Relaxed structures: Ca3LaTi4O12

In Ca3LaTi4O12, one O atom in 24 (site 4 of 8) was replaced by N, F or S. All runs used one cell of 40 atoms, in which the atoms and the lattice relaxed.

Ca3LaTi4O12 (Pm), relaxed in r2SCAN+D3(BJ)-ATM:
{"group": "Pm", "cell": {"a": 5.411, "b": 7.698, "c": 5.467, "beta": 90.12}, "sites": [["Ca", "1a", 0.0006, 0, 0.0005], ["Ca", "1a", 0.5144, 0, 0.495], ["Ca", "1b", 0.4997, 0.5, 0.4204], ["La", "1b", 0.0123, 0.5, 0.9285], ["O", "1a", 0.0818, 0, 0.4475], ["O", "1a", 0.4324, 0, 0.9322], ["O", "1b", 0.5688, 0.5, 0.981], ["O", "1b", 0.9336, 0.5, 0.4631], ["O", "2c", 0.2195, 0.28, 0.1713], ["O", "2c", 0.2959, 0.2923, 0.6708], ["O", "2c", 0.72, 0.2092, 0.2452], ["O", "2c", 0.7993, 0.2141, 0.75], ["Ti", "2c", 0.0069, 0.2454, 0.4591], ["Ti", "2c", 0.5075, 0.2446, 0.9584]]}

Ca3LaTi4O12 (Pm), relaxed in HSE06:
{"group": "Pm", "cell": {"a": 5.41, "b": 7.704, "c": 5.46, "beta": 90.2}, "sites": [["Ca", "1a", 0.0031, 0, 0.998], ["Ca", "1a", 0.5141, 0, 0.4939], ["Ca", "1b", 0.5004, 0.5, 0.4218], ["La", "1b", 0.0114, 0.5, 0.9276], ["O", "1a", 0.0778, 0, 0.4498], ["O", "1a", 0.4375, 0, 0.9318], ["O", "1b", 0.567, 0.5, 0.9817], ["O", "1b", 0.9372, 0.5, 0.4626], ["O", "2c", 0.2185, 0.278, 0.1706], ["O", "2c", 0.295, 0.2915, 0.6718], ["O", "2c", 0.7194, 0.2112, 0.2457], ["O", "2c", 0.799, 0.2172, 0.7499], ["Ti", "2c", 0.0068, 0.2456, 0.4587], ["Ti", "2c", 0.5078, 0.2449, 0.9586]]}

N substituting for O (site 4 of 8) in Ca3LaTi4O12 (Pm), 1 in 24, relaxed in r2SCAN:
40
Lattice="-5.4172 0 -5.4736 0 7.7307 0 5.4294 0 -5.4686" pbc="T T T"
O 0.432 0 -8.495
Ti 0.048 1.893 -8.432
O -0.342 3.865 -8.413
Ti 0.048 5.837 -8.432
Ca -2.635 0 -8.257
O 1.588 2.225 -7.296
O 1.588 5.506 -7.296
O -1.083 1.668 -6.832
O -1.083 6.063 -6.832
O 2.369 0 -5.851
La 0.106 3.865 -5.854
O -3.064 0 -5.847
Ti -2.661 1.888 -5.69
Ti 2.783 1.952 -5.693
Ti -2.661 5.843 -5.69
Ti 2.783 5.779 -5.693
O -2.335 3.865 -5.569
N 3.048 3.865 -5.623
Ca 0.069 0 -5.5
Ca 5.415 0 -5.471
O -4.236 2.147 -4.545
O 1.168 2.128 -4.535
O -4.236 5.584 -4.545
O 1.168 5.603 -4.535
O -1.527 1.623 -4.117
O 3.91 1.613 -4.113
O -1.527 6.108 -4.117
O 3.91 6.118 -4.113
Ca -2.694 3.865 -3.118
Ca 2.73 3.865 -3.146
O 0.435 0 -3.02
Ti 0.043 1.89 -2.966
Ti 0.043 5.841 -2.966
O -0.338 3.865 -2.949
Ca -2.645 0 -2.721
O 1.608 2.246 -1.804
O 1.608 5.484 -1.804
O -1.069 1.656 -1.371
O -1.069 6.075 -1.371
La 0.06 3.865 -0.392

N substituting for O (site 4 of 8) in Ca3LaTi4O12 (Pm), 1 in 24, relaxed in PBEsol:
40
Lattice="-5.3868 0 -5.4531 0 7.6941 0 5.4007 0 -5.4497" pbc="T T T"
O 0.438 0 -8.471
Ti 0.047 1.888 -8.405
O -0.352 3.847 -8.382
Ti 0.047 5.806 -8.405
Ca -2.614 0 -8.21
O 1.585 2.227 -7.274
O 1.585 5.467 -7.274
O -1.068 1.657 -6.799
O -1.068 6.037 -6.799
La 0.116 3.847 -5.851
O -3.053 0 -5.829
O 2.343 0 -5.843
Ti -2.643 1.884 -5.667
Ti 2.767 1.939 -5.674
Ti -2.643 5.81 -5.667
Ti 2.767 5.755 -5.674
N 3.038 3.847 -5.604
Ca 0.065 0 -5.466
O -2.308 3.847 -5.539
Ca 5.389 0 -5.443
O -4.219 2.146 -4.534
O 1.157 2.126 -4.526
O -4.219 5.548 -4.534
O 1.157 5.568 -4.526
O -1.524 1.607 -4.092
O 3.88 1.597 -4.092
O -1.524 6.087 -4.092
O 3.88 6.097 -4.092
Ca 2.709 3.847 -3.155
Ca -2.678 3.847 -3.112
O 0.445 0 -3.012
Ti 0.045 1.883 -2.954
Ti 0.045 5.811 -2.954
O -0.344 3.847 -2.932
Ca -2.632 0 -2.707
O 1.605 2.248 -1.801
O 1.605 5.446 -1.801
O -1.054 1.645 -1.357
O -1.054 6.049 -1.357
La 0.058 3.847 -0.404

N substituting for O (site 4 of 8) in Ca3LaTi4O12 (Pm), 1 in 24, relaxed in r2SCAN+D3(BJ)-ATM:
40
Lattice="-5.4048 0 -5.4603 0 7.713 0 5.4166 0 -5.4549" pbc="T T T"
O 0.433 0 -8.473
Ti 0.047 1.889 -8.412
O -0.341 3.856 -8.395
Ti 0.047 5.824 -8.412
Ca -2.63 0 -8.237
O 1.588 2.22 -7.28
O 1.588 5.493 -7.28
O -1.078 1.663 -6.813
O -1.078 6.05 -6.813
O -3.059 0 -5.835
O 2.36 0 -5.835
La 0.106 3.856 -5.84
Ti -2.654 1.883 -5.676
Ti 2.777 1.946 -5.68
Ti -2.654 5.83 -5.676
Ti 2.777 5.767 -5.68
O -2.33 3.856 -5.554
N 3.04 3.856 -5.609
Ca 0.067 0 -5.485
Ca 5.404 0 -5.456
O -4.228 2.141 -4.536
O 1.163 2.122 -4.525
O -4.228 5.572 -4.536
O 1.163 5.591 -4.525
O -1.526 1.617 -4.104
O 3.899 1.608 -4.1
O -1.526 6.096 -4.104
O 3.899 6.105 -4.1
Ca -2.688 3.856 -3.111
Ca 2.724 3.856 -3.141
O 0.435 0 -3.01
Ti 0.045 1.886 -2.959
Ti 0.045 5.827 -2.959
O -0.34 3.856 -2.943
Ca -2.639 0 -2.715
O 1.606 2.243 -1.803
O 1.606 5.47 -1.803
O -1.065 1.65 -1.365
O -1.065 6.063 -1.365
La 0.059 3.856 -0.389

N substituting for O (site 4 of 8) in Ca3LaTi4O12 (Pm), 1 in 24, relaxed in HSE06:
40
Lattice="-5.4039 0 -5.456 0 7.7137 0 5.4168 0 -5.4517" pbc="T T T"
O 0.41 0 -8.457
Ti 0.049 1.891 -8.408
O -0.322 3.857 -8.393
Ti 0.049 5.822 -8.408
Ca -2.627 0 -8.241
O 1.577 2.212 -7.268
O 1.577 5.502 -7.268
O -1.084 1.686 -6.813
O -1.084 6.027 -6.813
O -3.032 0 -5.83
O 2.381 0 -5.83
La 0.107 3.857 -5.842
Ti -2.651 1.886 -5.669
Ti 2.779 1.952 -5.673
Ti -2.651 5.827 -5.669
Ti 2.779 5.761 -5.673
N 3.028 3.857 -5.609
Ca 0.077 0 -5.503
O -2.338 3.857 -5.548
O -4.229 2.127 -4.533
O 1.162 2.117 -4.52
O -4.229 5.586 -4.533
O 1.162 5.597 -4.52
O -1.523 1.631 -4.102
O 3.899 1.624 -4.101
O -1.523 6.082 -4.102
O 3.899 6.089 -4.101
Ca -2.68 3.857 -3.091
Ca 2.73 3.857 -3.129
O 0.42 0 -3.003
Ti 0.045 1.887 -2.958
Ti 0.045 5.827 -2.958
O -0.324 3.857 -2.936
Ca -2.644 0 -2.718
O 1.595 2.238 -1.793
O 1.595 5.476 -1.793
O -1.069 1.67 -1.37
O -1.069 6.044 -1.37
La 0.062 3.857 -0.388
Ca -0.004 0 -0.014

F substituting for O (site 4 of 8) in Ca3LaTi4O12 (Pm), 1 in 24, relaxed in r2SCAN:
40
Lattice="-5.4169 0 -5.4821 0 7.7562 0 5.443 0 -5.4907" pbc="T T T"
O 0.463 0 -8.509
Ti 0.055 1.909 -8.458
Ti 0.055 5.847 -8.458
O -0.351 3.878 -8.449
Ca -2.605 0 -8.233
O 1.639 2.31 -7.269
O 1.639 5.446 -7.269
O -1.076 1.671 -6.867
O -1.076 6.085 -6.867
O 2.294 0 -5.874
La 0.041 3.878 -5.894
O -3.04 0 -5.844
Ti 2.74 1.803 -5.72
Ti -2.653 1.892 -5.711
Ti -2.653 5.864 -5.711
Ti 2.74 5.953 -5.72
O -2.362 3.878 -5.601
F 3.163 3.878 -5.557
Ca -5.383 0 -5.473
Ca -0.063 0 -5.472
O -4.22 2.164 -4.537
O 1.232 2.235 -4.543
O 1.232 5.522 -4.543
O -4.22 5.593 -4.537
O -1.496 1.632 -4.153
O 3.911 1.619 -4.164
O -1.496 6.124 -4.153
O 3.911 6.137 -4.164
Ca -2.712 3.878 -3.206
O 0.459 0 -3.057
Ca 2.703 3.878 -3.14
Ti 0.042 1.907 -2.962
Ti 0.042 5.85 -2.962
O -0.366 3.878 -2.905
Ca -2.625 0 -2.82
O 1.606 2.266 -1.797
O 1.606 5.49 -1.797
O -1.106 1.647 -1.371
O -1.106 6.109 -1.371
La 0.18 3.878 -0.411

F substituting for O (site 4 of 8) in Ca3LaTi4O12 (Pm), 1 in 24, relaxed in PBEsol:
40
Lattice="-5.3868 0 -5.4617 0 7.7163 0 5.4139 0 -5.4714" pbc="T T T"
O 0.467 0 -8.478
Ti 0.055 1.902 -8.428
O -0.354 3.858 -8.415
Ti 0.055 5.814 -8.428
Ca -2.588 0 -8.198
O 1.633 2.308 -7.244
O 1.633 5.408 -7.244
O -1.064 1.663 -6.836
O -1.064 6.054 -6.836
O 2.272 0 -5.857
La 0.04 3.858 -5.887
O -3.029 0 -5.83
Ti 2.726 1.797 -5.699
Ti -2.638 1.885 -5.69
Ti -2.638 5.831 -5.69
Ti 2.726 5.92 -5.699
O -2.347 3.858 -5.575
F 3.165 3.858 -5.534
Ca -5.355 0 -5.441
Ca -0.068 0 -5.445
O -4.2 2.156 -4.523
O 1.224 2.235 -4.53
O 1.224 5.482 -4.53
O -4.2 5.56 -4.523
O -1.491 1.618 -4.134
O 3.887 1.603 -4.145
O -1.491 6.098 -4.134
O 3.887 6.113 -4.145
Ca -2.7 3.858 -3.2
O 0.465 0 -3.053
Ca 2.684 3.858 -3.139
Ti 0.041 1.9 -2.952
Ti 0.041 5.817 -2.952
O -0.372 3.858 -2.89
Ca -2.606 0 -2.802
O 1.6 2.264 -1.794
O 1.6 5.452 -1.794
O -1.096 1.634 -1.363
O -1.096 6.083 -1.363
La 0.189 3.858 -0.422

F substituting for O (site 4 of 8) in Ca3LaTi4O12 (Pm), 1 in 24, relaxed in r2SCAN+D3(BJ)-ATM:
40
Lattice="-5.4042 0 -5.4679 0 7.7379 0 5.431 0 -5.4773" pbc="T T T"
O 0.464 0 -8.485
Ti 0.056 1.904 -8.436
O -0.35 3.869 -8.431
Ti 0.056 5.834 -8.436
Ca -2.598 0 -8.213
O 1.638 2.306 -7.254
O 1.638 5.431 -7.254
O -1.071 1.666 -6.848
O -1.071 6.072 -6.848
O 2.287 0 -5.862
La 0.041 3.869 -5.878
O -3.035 0 -5.83
Ti 2.734 1.8 -5.706
Ti -2.647 1.888 -5.697
Ti -2.647 5.85 -5.697
Ti 2.734 5.938 -5.706
O -2.358 3.869 -5.587
Ca -5.37 0 -5.459
Ca -0.061 0 -5.457
F 3.154 3.869 -5.543
O -4.211 2.157 -4.526
O 1.228 2.228 -4.533
O 1.228 5.51 -4.533
O -4.211 5.581 -4.526
O 3.901 1.615 -4.151
O 3.901 6.123 -4.151
O -1.494 1.628 -4.14
O -1.494 6.11 -4.14
Ca -2.705 3.869 -3.199
Ca 2.698 3.869 -3.133
O 0.46 0 -3.048
Ti 0.043 1.902 -2.954
Ti 0.043 5.836 -2.954
O -0.367 3.869 -2.9
Ca -2.618 0 -2.812
O 1.605 2.261 -1.796
O 1.605 5.477 -1.796
O -1.101 1.643 -1.366
O -1.101 6.095 -1.366
La 0.177 3.869 -0.408

F substituting for O (site 4 of 8) in Ca3LaTi4O12 (Pm), 1 in 24, relaxed in HSE06:
40
Lattice="-5.3926 0 -5.4469 0 7.7548 0 5.4393 0 -5.4759" pbc="T T T"
O 0.461 0 -8.446
Ti 0.07 1.908 -8.42
O -0.315 3.877 -8.423
Ti 0.07 5.847 -8.42
Ca -2.582 0 -8.193
O 1.647 2.316 -7.238
O 1.647 5.439 -7.238
O -1.057 1.696 -6.83
O -1.057 6.058 -6.83
O 2.324 0 -5.872
La 0.036 3.877 -5.873
O -2.993 0 -5.825
Ti 2.743 1.799 -5.702
Ti -2.633 1.893 -5.677
Ti -2.633 5.862 -5.677
Ti 2.743 5.956 -5.702
O -2.367 3.877 -5.561
F 3.165 3.877 -5.531
Ca -5.335 0 -5.449
Ca -0.036 0 -5.45
O -4.213 2.134 -4.517
O 1.218 2.209 -4.533
O 1.218 5.546 -4.533
O -4.213 5.62 -4.517
O -1.497 1.644 -4.124
O 3.899 1.631 -4.143
O -1.497 6.11 -4.124
O 3.899 6.124 -4.143
Ca -2.692 3.877 -3.175
Ca 2.703 3.877 -3.132
O 0.444 0 -3.026
Ti 0.05 1.905 -2.946
O -0.348 3.877 -2.894
Ti 0.05 5.85 -2.946
Ca -2.599 0 -2.801
O 1.608 2.263 -1.794
O 1.608 5.492 -1.794
O -1.093 1.662 -1.365
O -1.093 6.093 -1.365
La 0.185 3.877 -0.416

S substituting for O (site 4 of 8) in Ca3LaTi4O12 (Pm), 1 in 24, relaxed in r2SCAN:
40
Lattice="-5.4742 0 -5.4774 0 7.9812 0 5.433 0 -5.4199" pbc="T T T"
O -0.313 3.991 -8.467
O 0.371 0 -8.395
Ti 0.087 1.946 -8.374
Ti 0.087 6.035 -8.374
Ca -2.588 3.991 -8.24
Ca -2.713 0 -8.118
O 1.564 2.295 -7.339
O 1.564 5.686 -7.339
O -1.14 1.834 -6.838
O -1.14 6.147 -6.838
O 2.187 0 -6.004
O -2.943 0 -5.757
La 0.097 3.991 -5.768
Ti 2.768 1.722 -5.577
Ti -2.678 1.94 -5.641
O -2.481 3.991 -5.578
Ti -2.678 6.041 -5.641
Ti 2.768 6.259 -5.577
Ca -5.377 0 -5.49
Ca -0.087 0 -5.491
S 3.015 3.991 -5.49
O 1.04 2.028 -4.622
O -4.362 2.102 -4.637
O -4.362 5.879 -4.637
O 1.04 5.954 -4.622
O 3.828 1.488 -4.099
O -1.602 1.764 -4.082
O -1.602 6.217 -4.082
O 3.828 6.493 -4.099
Ca -2.612 3.991 -3.061
O 0.367 0 -2.995
Ti 0.046 1.92 -2.941
O -0.251 3.991 -2.937
Ti 0.046 6.061 -2.941
Ca -2.636 0 -2.844
O 1.622 2.239 -1.819
O 1.622 5.743 -1.819
O -1.124 1.631 -1.382
O -1.124 6.35 -1.382
La 0.295 3.991 -0.405

S substituting for O (site 4 of 8) in Ca3LaTi4O12 (Pm), 1 in 24, relaxed in PBEsol:
40
Lattice="-5.4355 0 -5.4484 0 7.9289 0 5.4082 0 -5.4049" pbc="T T T"
O 0.384 0 -8.376
O -0.317 3.964 -8.428
Ti 0.086 1.935 -8.347
Ti 0.086 5.993 -8.347
Ca -2.583 3.964 -8.241
Ca -2.695 0 -8.08
O 1.569 2.292 -7.304
O 1.569 5.637 -7.304
O -1.11 1.816 -6.796
O -1.11 6.113 -6.796
O 2.156 0 -5.994
La 0.116 3.964 -5.778
O -2.922 0 -5.732
Ti 2.753 1.712 -5.565
Ti -2.652 1.936 -5.621
O -2.446 3.964 -5.551
Ti -2.652 5.993 -5.621
Ti 2.753 6.217 -5.565
Ca -5.331 0 -5.453
S 3.017 3.964 -5.495
Ca -0.089 0 -5.446
O 1.045 2.034 -4.599
O -4.33 2.098 -4.612
O -4.33 5.831 -4.612
O 1.045 5.895 -4.599
O 3.81 1.487 -4.074
O -1.589 1.75 -4.052
O -1.589 6.179 -4.052
O 3.81 6.442 -4.074
Ca -2.595 3.964 -3.052
O 0.375 0 -2.991
Ti 0.043 1.915 -2.929
O -0.254 3.964 -2.907
Ti 0.043 6.014 -2.929
Ca -2.621 0 -2.829
O 1.622 2.232 -1.811
O 1.622 5.697 -1.811
O -1.109 1.611 -1.364
O -1.109 6.317 -1.364
La 0.3 3.964 -0.412

S substituting for O (site 4 of 8) in Ca3LaTi4O12 (Pm), 1 in 24, relaxed in r2SCAN+D3(BJ)-ATM:
40
Lattice="-5.4556 0 -5.4579 0 7.9622 0 5.4221 0 -5.4083" pbc="T T T"
O 0.375 0 -8.368
Ti 0.089 1.941 -8.353
O -0.304 3.981 -8.448
Ti 0.089 6.021 -8.353
Ca -2.577 3.981 -8.218
Ca -2.702 0 -8.095
O 1.571 2.289 -7.319
O 1.571 5.673 -7.319
O -1.128 1.832 -6.814
O -1.128 6.13 -6.814
O 2.182 0 -5.993
La 0.1 3.981 -5.752
O -2.929 0 -5.739
Ti 2.761 1.719 -5.567
Ti -2.668 1.937 -5.625
O -2.471 3.981 -5.557
Ti -2.668 6.025 -5.625
Ti 2.761 6.243 -5.567
Ca -5.358 0 -5.473
Ca -0.087 0 -5.476
S 3.01 3.981 -5.474
O 1.04 2.02 -4.61
O -4.348 2.093 -4.622
O -4.348 5.869 -4.622
O 1.04 5.942 -4.61
O 3.822 1.488 -4.086
O -1.596 1.76 -4.065
O -1.596 6.202 -4.065
O 3.822 6.475 -4.086
Ca -2.606 3.981 -3.051
O 0.369 0 -2.982
Ti 0.047 1.916 -2.933
O -0.247 3.981 -2.93
Ti 0.047 6.046 -2.933
Ca -2.632 0 -2.838
O 1.624 2.234 -1.817
O 1.624 5.728 -1.817
O -1.115 1.629 -1.372
O -1.115 6.333 -1.372
La 0.291 3.981 -0.403

S substituting for O (site 4 of 8) in Ca3LaTi4O12 (Pm), 1 in 24, relaxed in HSE06:
40
Lattice="-5.4606 0 -5.4613 0 7.9624 0 5.4228 0 -5.4073" pbc="T T T"
O -0.299 3.981 -8.461
O 0.355 0 -8.356
Ti 0.087 1.943 -8.354
Ti 0.087 6.019 -8.354
Ca -2.573 3.981 -8.214
Ca -2.696 0 -8.11
O 1.548 2.291 -7.309
O 1.548 5.671 -7.309
O -1.144 1.854 -6.828
O -1.144 6.108 -6.828
O 2.204 0 -5.985
O -2.914 0 -5.752
La 0.103 3.981 -5.753
Ti 2.76 1.722 -5.564
Ti -2.668 1.938 -5.625
O -2.484 3.981 -5.555
Ti -2.668 6.024 -5.625
Ti 2.76 6.241 -5.564
Ca -5.36 0 -5.487
Ca -0.08 0 -5.491
S 3.01 3.981 -5.471
O 1.043 2.019 -4.601
O -4.344 2.084 -4.618
O -4.344 5.879 -4.618
O 1.043 5.943 -4.601
O 3.823 1.493 -4.099
O -1.594 1.765 -4.077
O -1.594 6.198 -4.077
O 3.823 6.47 -4.099
O 0.359 0 -2.977
Ca -2.604 3.981 -3.031
Ti 0.046 1.916 -2.931
O -0.243 3.981 -2.927
Ti 0.046 6.047 -2.931
Ca -2.633 0 -2.84
O 1.609 2.236 -1.806
O 1.609 5.726 -1.806
O -1.128 1.642 -1.389
O -1.128 6.32 -1.389
La 0.3 3.981 -0.395
